Relaxed structures: P42/mnm SnO2(101) on P63/mmc CuAlO2(11-20)

2 cells of SnO2(101) on 1 of CuAlO2(11-20), with [010] along [1-100]; the film is strained by +3.3% and −1.5% in the plane and −0.7% along its normal. The learned potential PET-MAD placed the film on the substrate, for up to three pairs of terminations. DFT then relaxed up to 6 Å on each side of the interface, with the rest of the substrate held and the rest of the film rigid, and the same atoms of each slab alone.

The interface (26 Al, 26 Cu, 108 O and 28 Sn atoms), relaxed in r2SCAN+rVV10:
188
Lattice="4.9078 0 0 0 11.297 0 0 0 50.4" pbc="T T F"
O 3.458 0.955 7.312
O 3.457 4.684 7.317
O 1.452 6.603 7.314
O 1.451 10.332 7.319
Cu 3.478 2.82 7.383
Cu 1.434 8.467 7.385
Al 0 5.644 7.57
Al 0.001 11.294 7.571
Al 2.454 5.647 8.65
Al 2.454 11.295 8.649
O 0.875 0.986 8.803
O 0.873 4.658 8.806
O 4.035 6.635 8.803
O 4.035 10.308 8.804
Cu 0.852 2.822 8.854
Cu 4.055 8.471 8.854
Al 4.907 -0.001 10.247
O 3.286 0.959 10.182
Cu 3.289 2.823 10.192
O 3.285 4.687 10.183
Al 4.907 5.649 10.248
O 1.622 6.607 10.182
Cu 1.621 8.473 10.192
O 1.622 10.338 10.182
Al 2.454 0 11.597
O 0.822 0.966 11.63
Cu 0.823 2.824 11.63
O 0.821 4.681 11.631
Al 2.454 5.649 11.597
O 4.088 6.616 11.631
Cu 4.088 8.473 11.63
O 4.087 10.33 11.63
Al 0 0 13.04
O 3.272 0.963 13.04
Cu 3.272 2.824 13.04
O 3.272 4.686 13.04
Al 0 5.649 13.04
O 1.636 6.611 13.04
Cu 1.636 8.473 13.04
O 1.636 10.334 13.04
Al 2.454 0 14.457
O 0.818 0.963 14.457
Cu 0.818 2.824 14.457
O 0.818 4.686 14.457
Al 2.454 5.649 14.457
O 4.09 6.611 14.457
Cu 4.09 8.473 14.457
O 4.09 10.334 14.457
Al 0 0 15.874
O 3.272 0.963 15.874
Cu 3.272 2.824 15.874
O 3.272 4.686 15.874
Al 0 5.649 15.874
O 1.636 6.611 15.874
Cu 1.636 8.473 15.874
O 1.636 10.334 15.874
Al 2.454 0 17.291
O 0.818 0.963 17.291
Cu 0.818 2.824 17.291
O 0.818 4.686 17.291
Al 2.454 5.649 17.291
O 4.09 6.611 17.291
Cu 4.09 8.473 17.291
O 4.09 10.334 17.291
Al 0 0 18.707
O 3.272 0.963 18.707
Cu 3.272 2.824 18.707
O 3.272 4.686 18.707
Al 0 5.649 18.707
O 1.636 6.611 18.707
Cu 1.636 8.473 18.707
O 1.636 10.334 18.707
Al 2.444 0.001 20.132
O 0.805 0.966 20.126
Cu 0.817 2.822 20.122
O 0.83 4.679 20.122
Al 2.466 5.643 20.136
O 4.101 6.607 20.127
Cu 4.09 8.468 20.117
O 4.079 10.329 20.114
Cu 1.643 8.462 21.505
O 1.613 10.318 21.519
Al 4.883 11.292 21.54
O 3.243 0.957 21.561
Cu 3.267 2.809 21.558
O 3.293 4.665 21.555
Al 0.026 5.633 21.551
O 1.662 6.606 21.552
Cu 0.825 2.809 22.931
O 4.123 6.596 22.943
Cu 4.091 8.454 22.877
O 4.061 10.313 22.92
O 0.776 0.948 22.965
O 0.86 4.672 22.955
Al 2.497 5.621 23.001
Al 2.417 11.24 22.997
Cu 1.719 8.429 24.207
Cu 3.238 2.761 24.337
O 1.591 10.226 24.294
O 3.085 0.89 24.44
O 3.344 4.65 24.429
Al 0.067 5.674 24.41
O 1.697 6.611 24.387
Al 0.037 11.212 24.363
O 4.214 6.885 25.643
O 4.281 9.941 25.584
O 0.753 4.585 25.704
O 0.101 1.148 25.77
Sn 2.723 5.621 26.26
Sn 3.119 0.022 26.468
Sn 0.883 2.801 26.541
Sn 0.48 8.47 26.462
O 2.573 3.786 27.158
O 1.623 6.919 27.295
O 2.032 9.701 27.253
O 1.981 1.286 27.461
O 4.047 5.508 28.224
O 4.776 2.664 28.288
O 4.544 8.29 28.276
O 4.155 11.067 28.265
Sn 0.719 0.997 29.111
Sn 3.223 3.87 29.089
Sn 0.62 6.639 29.075
Sn 3.087 9.477 29.08
O 1.61 4.985 29.841
O 2.213 2.218 29.911
O 2.138 7.836 29.901
O 1.658 10.672 29.918
O 4.628 0.847 30.908
O 4.099 3.672 30.909
O 4.628 6.496 30.908
O 4.099 9.32 30.909
Sn 3.138 2.045 31.721
Sn 0.684 4.87 31.72
Sn 3.138 7.694 31.721
Sn 0.684 10.519 31.72
O 2.175 0.418 32.533
O 1.645 3.242 32.532
O 2.175 6.066 32.533
O 1.645 8.891 32.532
O 4.099 1.906 33.549
O 4.628 4.73 33.547
O 4.099 7.554 33.549
O 4.628 10.378 33.547
Sn 3.138 0.279 34.361
Sn 0.684 3.105 34.36
Sn 3.138 5.928 34.361
Sn 0.684 8.753 34.36
O 1.645 1.476 35.171
O 2.175 4.3 35.173
O 1.645 7.125 35.171
O 2.175 9.949 35.173
O 4.099 0.14 36.188
O 4.628 2.964 36.187
O 4.099 5.788 36.188
O 4.628 8.613 36.187
Sn 0.684 1.339 36.999
Sn 3.138 4.162 37.001
Sn 0.684 6.987 36.999
Sn 3.138 9.81 37.001
O 2.175 2.534 37.813
O 1.645 5.359 37.811
O 2.175 8.183 37.813
O 1.645 11.007 37.811
O 4.646 1.205 38.832
O 4.083 4.03 38.833
O 4.646 6.854 38.832
O 4.083 9.678 38.833
Sn 3.169 2.378 39.641
Sn 0.654 5.203 39.641
Sn 3.169 8.027 39.641
Sn 0.654 10.852 39.641
O 2.198 0.715 40.349
O 1.625 3.539 40.346
O 2.198 6.363 40.349
O 1.625 9.187 40.346
O 4.068 2.204 41.543
O 4.662 5.026 41.542
O 4.068 7.853 41.543
O 4.662 10.674 41.542
Sn 2.958 0.507 42.22
Sn 0.867 3.331 42.218
Sn 2.958 6.156 42.22
Sn 0.867 8.979 42.218
O 1.581 1.71 43.069
O 2.24 4.536 43.073
O 1.581 7.358 43.069
O 2.24 10.184 43.073

The strained slab of P42/mnm SnO2(101) alone (56 O and 28 Sn atoms), relaxed in r2SCAN+rVV10:
84
Lattice="4.9078 0 0 0 11.297 0 0 0 30.72" pbc="T T F"
O 4.032 1.638 6.657
O 4.677 4.463 6.656
O 4.032 7.287 6.657
O 4.677 10.112 6.657
Sn 3.308 0.023 7.506
Sn 0.493 2.848 7.505
Sn 3.309 5.671 7.506
Sn 0.493 8.496 7.505
O 1.603 1.155 8.18
O 2.198 3.979 8.181
O 1.603 6.804 8.18
O 2.198 9.628 8.181
O 4.639 2.648 9.37
O 4.07 5.472 9.371
O 4.64 8.297 9.371
O 4.07 11.12 9.37
Sn 0.703 0.982 10.084
Sn 3.098 3.806 10.085
Sn 0.703 6.63 10.084
Sn 3.098 9.454 10.085
O 2.181 2.152 10.888
O 1.62 4.977 10.887
O 2.18 7.801 10.888
O 1.621 10.626 10.887
O 4.619 0.826 11.909
O 4.09 3.65 11.91
O 4.619 6.475 11.909
O 4.09 9.299 11.91
Sn 3.128 2.024 12.722
Sn 0.674 4.849 12.721
Sn 3.128 7.673 12.722
Sn 0.674 10.498 12.721
O 2.165 0.397 13.534
O 1.635 3.221 13.533
O 2.165 6.045 13.534
O 1.635 8.87 13.533
O 4.09 1.884 14.55
O 4.619 4.709 14.548
O 4.09 7.533 14.55
O 4.619 10.357 14.548
Sn 3.128 0.258 15.362
Sn 0.674 3.083 15.361
Sn 3.128 5.907 15.362
Sn 0.674 8.732 15.361
O 1.635 1.455 16.172
O 2.165 4.279 16.174
O 1.635 7.104 16.172
O 2.165 9.928 16.174
O 4.09 0.118 17.189
O 4.619 2.943 17.188
O 4.09 5.767 17.189
O 4.619 8.591 17.188
Sn 0.674 1.317 18
Sn 3.128 4.141 18.002
Sn 0.674 6.966 18
Sn 3.128 9.789 18.002
O 2.165 2.513 18.814
O 1.635 5.338 18.812
O 2.165 8.162 18.814
O 1.635 10.986 18.812
O 4.637 1.184 19.833
O 4.073 4.008 19.834
O 4.637 6.833 19.833
O 4.073 9.657 19.834
Sn 3.159 2.357 20.642
Sn 0.644 5.182 20.642
Sn 3.159 8.005 20.642
Sn 0.644 10.83 20.642
O 1.615 3.518 21.347
O 1.615 9.166 21.347
O 2.189 0.693 21.35
O 2.189 6.342 21.35
O 4.058 2.183 22.544
O 4.652 5.004 22.543
O 4.058 7.831 22.544
O 4.652 10.653 22.543
Sn 2.949 0.486 23.221
Sn 0.857 3.31 23.219
Sn 2.949 6.134 23.221
Sn 0.857 8.958 23.219
O 1.571 1.688 24.07
O 2.23 4.514 24.074
O 1.571 7.337 24.07
O 2.23 10.163 24.074
